Relaxed structures from a DFT study of CNCO adsorbed on Co(0001)

They can include metastable forms and reference structures, such as a clean host or a free molecule. Learned potentials proposed many of the starting structures, and made any amorphous part.

A slab (C2Co64NO, net moment 102.4 μB), relaxed in rev-vdW-DF2 with the first 32 atoms held:
68
Lattice="9.913 0 0 -4.9565 8.5849 0 0 0 25" pbc="T T F"
Co 0 1.431 6
Co 2.478 1.431 6
Co 4.957 1.431 6
Co 7.435 1.431 6
Co -1.239 3.577 6
Co 1.239 3.577 6
Co 3.717 3.577 6
Co 6.196 3.577 6
Co -2.478 5.723 6
Co 0 5.723 6
Co 2.478 5.723 6
Co 4.957 5.723 6
Co -3.717 7.87 6
Co -1.239 7.87 6
Co 1.239 7.87 6
Co 3.717 7.87 6
Co 1.239 0.715 8.001
Co 3.717 0.715 8.001
Co 6.196 0.715 8.001
Co 8.674 0.715 8.001
Co 0 2.862 8.001
Co 2.478 2.862 8.001
Co 4.957 2.862 8.001
Co 7.435 2.862 8.001
Co -1.239 5.008 8.001
Co 1.239 5.008 8.001
Co 3.717 5.008 8.001
Co 6.196 5.008 8.001
Co -2.478 7.154 8.001
Co 0 7.154 8.001
Co 2.478 7.154 8.001
Co 4.957 7.154 8.001
Co 0.004 1.426 10.032
Co 2.488 1.433 10.033
Co 4.962 1.417 10.029
Co 7.429 1.419 10.047
Co -1.23 3.568 10.036
Co 1.25 3.572 10.035
Co 6.213 3.575 10.019
Co -2.469 5.72 10.027
Co 0.01 5.715 10.041
Co 4.95 5.711 10.05
Co -3.709 7.863 10.029
Co -1.222 7.85 10.022
Co 1.241 7.867 10.037
Co 3.724 7.866 10.035
Co 3.713 3.586 10.058
Co 2.494 5.717 10.053
Co 1.239 0.715 11.967
Co 3.679 0.663 11.998
Co 8.667 0.717 11.975
Co 0.021 2.847 11.976
Co 2.475 2.824 12.042
Co 5.002 2.92 11.954
Co 7.469 2.862 11.971
Co -1.238 4.999 11.974
Co 1.225 5.004 11.971
Co 6.229 5.033 11.955
Co 0 7.128 11.983
Co -2.479 7.152 11.966
Co 2.473 7.179 11.966
Co 4.958 7.166 11.971
Co 6.203 0.697 12.081
Co 3.696 5.056 12.092
C 4.909 1.42 13.215
C 3.639 3.313 13.535
N 4.604 2.408 14.028
O 3.483 4.47 14.036

A slab (C2Co64NO, net moment 102.4 μB), relaxed in rev-vdW-DF2 with the first 32 atoms held:
68
Lattice="9.913 0 0 -4.9565 8.5849 0 0 0 25" pbc="T T F"
Co 0 1.431 6
Co 2.478 1.431 6
Co 4.957 1.431 6
Co 7.435 1.431 6
Co -1.239 3.577 6
Co 1.239 3.577 6
Co 3.717 3.577 6
Co 6.196 3.577 6
Co -2.478 5.723 6
Co 0 5.723 6
Co 2.478 5.723 6
Co 4.957 5.723 6
Co -3.717 7.87 6
Co -1.239 7.87 6
Co 1.239 7.87 6
Co 3.717 7.87 6
Co 1.239 0.715 8.001
Co 3.717 0.715 8.001
Co 6.196 0.715 8.001
Co 8.674 0.715 8.001
Co 0 2.862 8.001
Co 2.478 2.862 8.001
Co 4.957 2.862 8.001
Co 7.435 2.862 8.001
Co -1.239 5.008 8.001
Co 1.239 5.008 8.001
Co 3.717 5.008 8.001
Co 6.196 5.008 8.001
Co -2.478 7.154 8.001
Co 0 7.154 8.001
Co 2.478 7.154 8.001
Co 4.957 7.154 8.001
Co 0.005 1.428 10.037
Co 2.487 1.428 10.037
Co 4.969 1.427 10.037
Co 7.436 1.426 10.038
Co -1.235 3.578 10.037
Co 1.246 3.573 10.037
Co 3.726 3.58 10.037
Co 6.202 3.573 10.045
Co -2.469 5.714 10.036
Co 0.008 5.721 10.042
Co 2.482 5.721 10.044
Co 4.958 5.715 10.038
Co -3.71 7.864 10.037
Co -1.233 7.866 10.037
Co 1.245 7.864 10.042
Co 3.724 7.866 10.037
Co 1.244 0.713 11.975
Co 3.725 0.718 11.974
Co 6.2 0.693 11.981
Co 8.676 0.719 11.976
Co 4.936 2.842 12.036
Co 7.461 2.846 12.034
Co -0.003 2.859 11.976
Co 2.489 2.859 11.976
Co -1.217 5.015 11.98
Co 1.243 4.998 11.983
Co 3.705 5.015 11.983
Co 6.202 5.036 12.035
Co -2.477 7.145 11.974
Co 4.964 7.146 11.976
Co -0.002 7.154 11.983
Co 2.489 7.155 11.983
C 6.194 3.575 13.231
N 6.17 3.575 14.568
C 6.624 3.767 15.672
O 6.976 3.917 16.783

A slab (C2Co64NO, net moment 101.9 μB), relaxed in rev-vdW-DF2 with the first 32 atoms held:
68
Lattice="9.913 0 0 -4.9565 8.5849 0 0 0 25" pbc="T T F"
Co 0 1.431 6
Co 2.478 1.431 6
Co 4.957 1.431 6
Co 7.435 1.431 6
Co -1.239 3.577 6
Co 1.239 3.577 6
Co 3.717 3.577 6
Co 6.196 3.577 6
Co -2.478 5.723 6
Co 0 5.723 6
Co 2.478 5.723 6
Co 4.957 5.723 6
Co -3.717 7.87 6
Co -1.239 7.87 6
Co 1.239 7.87 6
Co 3.717 7.87 6
Co 1.239 0.715 8.001
Co 3.717 0.715 8.001
Co 6.196 0.715 8.001
Co 8.674 0.715 8.001
Co 0 2.862 8.001
Co 2.478 2.862 8.001
Co 4.957 2.862 8.001
Co 7.435 2.862 8.001
Co -1.239 5.008 8.001
Co 1.239 5.008 8.001
Co 3.717 5.008 8.001
Co 6.196 5.008 8.001
Co -2.478 7.154 8.001
Co 0 7.154 8.001
Co 2.478 7.154 8.001
Co 4.957 7.154 8.001
Co 0.013 1.435 10.041
Co 2.486 1.442 10.008
Co 4.956 1.433 10.032
Co 7.43 1.448 10.032
Co 1.244 3.57 10.013
Co 3.724 3.583 10.038
Co -2.475 5.715 10.029
Co 0.004 5.715 10.034
Co 2.481 5.718 10.035
Co 4.957 5.729 10.039
Co -3.718 7.856 10.04
Co -1.235 7.868 10.029
Co 1.245 7.868 10.023
Co 3.726 7.856 10.039
Co -1.24 3.562 10.061
Co 6.208 3.573 10.054
Co 1.303 0.679 12.003
Co 3.718 0.712 11.969
Co 6.159 0.702 11.954
Co 8.607 0.706 11.955
Co 2.464 2.849 11.965
Co 0.008 2.855 12.036
Co 4.934 2.866 11.973
Co -1.224 5.021 11.97
Co 1.237 4.979 11.967
Co 3.716 5.021 11.98
Co 6.183 5.034 11.971
Co -2.453 7.141 11.97
Co 0.009 7.148 11.965
Co 2.46 7.128 11.968
Co 7.4 2.901 12.079
Co 4.982 7.164 12.105
C 0.038 0.068 13.259
C -0.988 2.12 13.544
N 9.233 0.827 14.042
O 8.001 2.824 14.051

A slab (C2Co64NO, net moment 102.4 μB), relaxed in rev-vdW-DF2 with the first 32 atoms held:
68
Lattice="9.913 0 0 -4.9565 8.5849 0 0 0 25" pbc="T T F"
Co 0 1.431 6
Co 2.478 1.431 6
Co 4.957 1.431 6
Co 7.435 1.431 6
Co -1.239 3.577 6
Co 1.239 3.577 6
Co 3.717 3.577 6
Co 6.196 3.577 6
Co -2.478 5.723 6
Co 0 5.723 6
Co 2.478 5.723 6
Co 4.957 5.723 6
Co -3.717 7.87 6
Co -1.239 7.87 6
Co 1.239 7.87 6
Co 3.717 7.87 6
Co 1.239 0.715 8.001
Co 3.717 0.715 8.001
Co 6.196 0.715 8.001
Co 8.674 0.715 8.001
Co 0 2.862 8.001
Co 2.478 2.862 8.001
Co 4.957 2.862 8.001
Co 7.435 2.862 8.001
Co -1.239 5.008 8.001
Co 1.239 5.008 8.001
Co 3.717 5.008 8.001
Co 6.196 5.008 8.001
Co -2.478 7.154 8.001
Co 0 7.154 8.001
Co 2.478 7.154 8.001
Co 4.957 7.154 8.001
Co 0.005 1.428 10.044
Co 2.481 1.422 10.038
Co 4.967 1.422 10.037
Co 7.444 1.429 10.042
Co -1.233 3.571 10.042
Co 1.246 3.573 10.037
Co 3.725 3.571 10.037
Co 6.202 3.574 10.037
Co -2.465 5.719 10.037
Co 0.002 5.718 10.038
Co 2.484 5.72 10.037
Co 4.966 5.72 10.037
Co -3.708 7.872 10.038
Co -1.232 7.866 10.045
Co 1.244 7.871 10.038
Co 3.725 7.865 10.037
Co 1.228 0.722 11.983
Co 3.724 0.744 12.036
Co 6.219 0.723 11.981
Co 8.679 0.706 11.983
Co 0.011 2.862 11.983
Co 2.487 2.853 11.976
Co 4.959 2.853 11.974
Co 7.435 2.862 11.983
Co -1.233 4.985 11.98
Co 1.242 5.012 11.976
Co 3.723 5.005 11.975
Co 6.205 5.011 11.974
Co -2.498 7.135 12.036
Co 0.028 7.139 12.033
Co 2.477 7.151 11.976
Co 4.968 7.151 11.976
C -1.237 7.87 13.23
N -1.261 7.887 14.567
C -0.913 7.556 15.677
O -0.643 7.3 16.792

A slab (C2Co64NO, net moment 102.2 μB), relaxed in rev-vdW-DF2 with the first 32 atoms held:
68
Lattice="9.913 0 0 -4.9565 8.5849 0 0 0 25" pbc="T T F"
Co 0 1.431 6
Co 2.478 1.431 6
Co 4.957 1.431 6
Co 7.435 1.431 6
Co -1.239 3.577 6
Co 1.239 3.577 6
Co 3.717 3.577 6
Co 6.196 3.577 6
Co -2.478 5.723 6
Co 0 5.723 6
Co 2.478 5.723 6
Co 4.957 5.723 6
Co -3.717 7.87 6
Co -1.239 7.87 6
Co 1.239 7.87 6
Co 3.717 7.87 6
Co 1.239 0.715 8.001
Co 3.717 0.715 8.001
Co 6.196 0.715 8.001
Co 8.674 0.715 8.001
Co 0 2.862 8.001
Co 2.478 2.862 8.001
Co 4.957 2.862 8.001
Co 7.435 2.862 8.001
Co -1.239 5.008 8.001
Co 1.239 5.008 8.001
Co 3.717 5.008 8.001
Co 6.196 5.008 8.001
Co -2.478 7.154 8.001
Co 0 7.154 8.001
Co 2.478 7.154 8.001
Co 4.957 7.154 8.001
Co 0.009 1.433 10.03
Co 2.488 1.424 10.035
Co 4.964 1.426 10.036
Co 7.442 1.422 10.034
Co 1.231 3.562 10.041
Co 3.722 3.577 10.032
Co 6.201 3.573 10.036
Co -2.472 5.723 10.032
Co 0.005 5.726 10.034
Co 2.493 5.736 10.02
Co 4.965 5.723 10.034
Co -3.708 7.869 10.039
Co -1.224 7.861 10.046
Co 1.243 7.86 10.037
Co 3.726 7.87 10.042
Co -1.223 3.562 10.057
Co 1.246 0.73 11.976
Co 3.729 0.706 11.976
Co 6.194 0.703 11.971
Co 8.682 0.726 11.972
Co 7.413 2.838 11.973
Co 2.484 2.861 11.97
Co 4.954 2.854 11.974
Co -1.301 4.98 11.982
Co 1.309 4.999 11.975
Co 3.731 5.005 11.97
Co 6.179 5.005 11.968
Co -2.492 7.172 11.975
Co 2.505 7.163 11.983
Co 4.963 7.156 11.976
Co 0.005 2.865 12.098
Co 0.006 7.172 12.075
C 0.046 5.721 13.213
C -0.254 3.479 13.937
N -0.477 4.905 14.067
O -0.302 2.71 14.859
